Relaxed crystal structures

HfTi2W (F-43m), relaxed in r2SCAN:
{"group": "F-43m", "cell": {"a": 6.582}, "sites": [["Ti", "4a", 0, 0, 0], ["Ti", "4c", 0.25, 0.25, 0.25], ["W", "4b", 0.5, 0.5, 0.5], ["Hf", "4d", 0.75, 0.75, 0.75]]}

HfTi2W (Fm-3m), relaxed in r2SCAN:
{"group": "Fm-3m", "cell": {"a": 6.556}, "sites": [["W", "4a", 0, 0, 0], ["Hf", "4b", 0.5, 0.5, 0.5], ["Ti", "8c", 0.25, 0.25, 0.25]]}

MgHf2Os (Fm-3m), relaxed in r2SCAN:
{"group": "Fm-3m", "cell": {"a": 6.66}, "sites": [["Os", "4a", 0, 0, 0], ["Mg", "4b", 0.5, 0.5, 0.5], ["Hf", "8c", 0.25, 0.25, 0.25]]}

Hf2ReAl (Fm-3m), relaxed in r2SCAN:
{"group": "Fm-3m", "cell": {"a": 6.606}, "sites": [["Re", "4a", 0, 0, 0], ["Al", "4b", 0.5, 0.5, 0.5], ["Hf", "8c", 0.25, 0.25, 0.25]]}

Hf2ReAl (P4/mmm), relaxed in r2SCAN:
{"group": "P4/mmm", "cell": {"a": 3.347, "c": 6.43}, "sites": [["Hf", "2g", 0, 0, 0.2394], ["Re", "1c", 0.5, 0.5, 0], ["Al", "1d", 0.5, 0.5, 0.5]]}

ScHfOsAl (F-43m), relaxed in r2SCAN:
{"group": "F-43m", "cell": {"a": 6.563}, "sites": [["Os", "4a", 0, 0, 0], ["Al", "4b", 0.5, 0.5, 0.5], ["Hf", "4c", 0.25, 0.25, 0.25], ["Sc", "4d", 0.75, 0.75, 0.75]]}

LiHf3Re2 (P-3m1), relaxed in PBEsol:
{"group": "P-3m1", "cell": {"a": 4.57, "c": 5.654}, "sites": [["Li", "1a", 0, 0, 0], ["Hf", "2d", "1/3", "2/3", 0.1698], ["Re", "2d", "1/3", "2/3", 0.6736], ["Hf", "1b", 0, 0, 0.5]]}

LiHf3Re2 (P-3m1), relaxed in r2SCAN:
{"group": "P-3m1", "cell": {"a": 4.599, "c": 5.704}, "sites": [["Li", "1a", 0, 0, 0], ["Hf", "2d", "1/3", "2/3", 0.1709], ["Re", "2d", "1/3", "2/3", 0.6734], ["Hf", "1b", 0, 0, 0.5]]}

HfTiReAl (F-43m), relaxed in r2SCAN:
{"group": "F-43m", "cell": {"a": 6.447}, "sites": [["Re", "4a", 0, 0, 0], ["Al", "4b", 0.5, 0.5, 0.5], ["Hf", "4c", 0.25, 0.25, 0.25], ["Ti", "4d", 0.75, 0.75, 0.75]]}

Hf2V3Si (P63/mmc), relaxed in PBEsol:
{"group": "P6_3/mmc", "cell": {"a": 5.049, "c": 8.459}, "sites": [["Hf", "4f", "1/3", "2/3", 0.0601], ["Si", "2a", 0, 0, 0], ["V", "6h", 0.8252, 0.6504, 0.25]]}

LiHf2Rh (Fm-3m), relaxed in PBEsol:
{"group": "Fm-3m", "cell": {"a": 6.469}, "sites": [["Rh", "4a", 0, 0, 0], ["Li", "4b", 0.5, 0.5, 0.5], ["Hf", "8c", 0.25, 0.25, 0.25]]}

HfTi2Ta3 (P3m1), relaxed in r2SCAN:
{"group": "P3m1", "cell": {"a": 4.701, "c": 5.84}, "sites": [["Hf", "1a", 0, 0, 0], ["Ti", "1b", "1/3", "2/3", 0.1761], ["Ti", "1c", "2/3", "1/3", 0.3167], ["Ta", "1a", 0, 0, 0.5065], ["Ta", "1b", "1/3", "2/3", 0.6623], ["Ta", "1c", "2/3", "1/3", 0.7962]]}

LiHf3Re2 (P4/mmm), relaxed in r2SCAN:
{"group": "P4/mmm", "cell": {"a": 3.283, "c": 10.396}, "sites": [["Hf", "1a", 0, 0, 0], ["Re", "2h", 0.5, 0.5, 0.1634], ["Hf", "2g", 0, 0, 0.3048], ["Li", "1d", 0.5, 0.5, 0.5]]}

LiHf3Re2 (Fd-3m), relaxed in r2SCAN:
{"group": "Fd-3m", "origin": 2, "cell": {"a": 11.904}, "sites": [["Hf", "48f", 0.3206, 0.125, 0.125], ["Re", "32e", 0.2932, 0.2932, 0.2932], ["Li", "16d", 0.5, 0.5, 0.5]]}

LiHf3Re2 (P4/nmm), relaxed in r2SCAN:
{"group": "P4/nmm", "origin": 2, "cell": {"a": 4.605, "c": 9.888}, "sites": [["Li", "2c", 0.25, 0.25, 0.167], ["Hf", "2a", 0.75, 0.25, 0], ["Hf", "4f", 0.75, 0.25, 0.3368], ["Re", "2c", 0.25, 0.25, 0.4966], ["Re", "2c", 0.25, 0.25, 0.8384]]}
